Relaxed structures from a DFT study of the reaction N-H* + N-SiCl3* → (N)2SiCl2* + HCl (later ligand exchange; following N-H* + SiCl4 → N-SiCl3* + HCl; the grafted Si is bonded to one NH of the surface) on β-Si3N4(0001) with 6.0 NH2 and 6.0 NH per nm²

They can include metastable forms and reference structures, such as a clean host or a free molecule. Learned potentials proposed many of the starting structures, and made any amorphous part.

A slab (Cl2H43N69Si46), relaxed in r2SCAN+rVV10 with the first 60 atoms held:
160
Lattice="13.1581 0 0 -6.5791 11.3953 0 0 0 25" pbc="T T F"
H 10.907 0.976 6
H 6.859 1.361 6
H 1.971 1.461 6
H 4.328 4.775 6
H 0.28 5.159 6
H 8.55 5.26 6
H -2.251 8.573 6
H 6.859 8.958 6
H 1.971 9.058 6
H 4.546 1.866 6.36
H -0.657 2.727 6.36
H 9.268 3.005 6.359
H -2.033 5.664 6.36
H 5.922 6.525 6.36
H 2.69 6.803 6.359
H 4.546 9.463 6.36
H -0.657 10.323 6.36
H -3.89 10.602 6.359
N 8.772 0 7.197
Si 10.487 0.212 7.197
Si 7.731 1.378 7.197
Si 1.52 2.207 7.197
N -0.203 2.392 7.197
N 4.609 2.426 7.197
N 8.752 2.779 7.197
N 2.193 3.798 7.197
Si 3.908 4.011 7.197
Si 1.152 5.177 7.197
Si 8.099 6.006 7.197
N -1.97 6.225 7.197
N 6.376 6.19 7.197
N 2.173 6.577 7.197
N -4.386 7.597 7.197
Si -2.672 7.809 7.197
Si 7.731 8.975 7.197
Si 1.52 9.804 7.197
N -0.203 9.989 7.197
N 4.609 10.023 7.197
N -4.406 10.375 7.197
N 4.386 0 8.649
N 10.985 1.02 8.649
N 1.97 1.372 8.649
N 6.782 1.406 8.649
Si 5.059 1.591 8.649
Si -1.152 2.42 8.649
Si 9.251 3.586 8.649
N -2.193 3.798 8.649
N 4.406 4.818 8.649
N 0.203 5.205 8.649
N 8.549 5.171 8.649
Si -1.52 5.39 8.649
Si 5.427 6.218 8.649
Si 2.672 7.384 8.649
N 4.386 7.597 8.649
N -2.173 8.617 8.649
N 1.97 8.969 8.649
N 6.782 9.003 8.649
Si 5.059 9.188 8.649
Si -1.152 10.017 8.649
Si -3.908 11.183 8.649
Si 10.492 0.2 10.101
Si 7.743 1.393 10.099
Si 1.506 2.213 10.096
N -0.218 2.393 10.09
N 4.621 2.425 10.083
N 8.764 2.794 10.095
N 2.192 3.803 10.119
Si 3.911 4.005 10.109
Si 1.161 5.19 10.099
Si 8.08 6.009 10.103
N -1.959 6.212 10.092
N 6.351 6.191 10.105
N 2.188 6.595 10.133
N 8.77 7.597 10.125
Si -2.667 7.795 10.1
Si 7.737 8.987 10.104
Si 1.506 9.803 10.098
N -0.215 9.982 10.088
N 4.615 10.006 10.101
N -4.404 10.389 10.087
N 2.193 11.391 10.128
N 10.975 1.013 11.549
N 1.962 1.386 11.541
N 6.8 1.428 11.546
Si 5.08 1.579 11.525
N -2.166 8.598 11.549
Si -1.175 10.007 11.536
Si -3.905 11.212 11.534
N 4.388 0 11.6
Si -1.159 2.405 11.552
Si 9.253 3.613 11.553
N -2.183 3.802 11.646
N 4.383 4.811 11.578
N 0.227 5.233 11.552
N 8.535 5.184 11.555
Si -1.5 5.39 11.555
Si 5.408 6.202 11.573
Si 2.656 7.406 11.608
N 1.942 8.979 11.569
N 6.799 9.012 11.564
Si 5.081 9.189 11.567
N 4.374 7.6 11.686
N -0.15 2.386 12.925
N 4.558 2.425 12.889
N 8.747 2.753 12.938
N 6.423 6.208 12.946
N -2.022 6.258 12.929
N -0.178 10.056 12.916
N 4.583 10.085 12.934
N -4.381 10.34 12.91
Si 10.473 0.249 13.021
Si 7.71 1.4 13.019
Si 1.547 2.208 13.01
Si 3.911 3.985 13.047
Si 1.117 5.141 13.032
Si 8.12 6.017 13.021
Si -2.678 7.833 13.019
Si 7.752 8.986 13.021
Si 1.505 9.865 12.989
N 2.105 6.606 13.115
N 8.764 0.035 13.174
N 2.194 3.815 13.158
N -4.382 7.606 13.177
H 4.238 1.802 13.626
H 9.495 2.715 13.629
H -0.485 3.077 13.6
H -2.451 5.625 13.604
H -3.653 10.339 13.621
H -0.54 10.708 13.609
H 6.049 6.825 13.664
H 4.41 9.476 13.726
N 0.021 4.927 14.339
N 10.907 1.139 14.432
N 6.716 1.333 14.428
N 2.115 1.405 14.422
N 8.687 5.195 14.432
N -2.225 8.728 14.424
N 1.948 9.019 14.424
H -0.631 5.674 14.526
N 6.842 9.009 14.47
H 1.786 0.476 14.635
H 11.881 1.351 14.59
H 6.078 2.097 14.606
H 8.356 4.254 14.59
N 4.45 4.541 14.566
H 5.365 4.962 14.63
Si 2.398 7.415 14.59
H -1.241 8.895 14.578
H 6.247 9.79 14.693
H 2.225 1.974 15.248
H 0.471 4.638 15.195
H 3.812 4.983 15.205
H 2.212 9.632 15.183
H 10.428 0.888 15.284
H 7.202 1.064 15.272
H 8.649 5.744 15.279
Cl 4.344 7.542 15.32
H -2.677 8.423 15.275
H 7.284 8.625 15.29
Cl 1.521 6.644 16.308
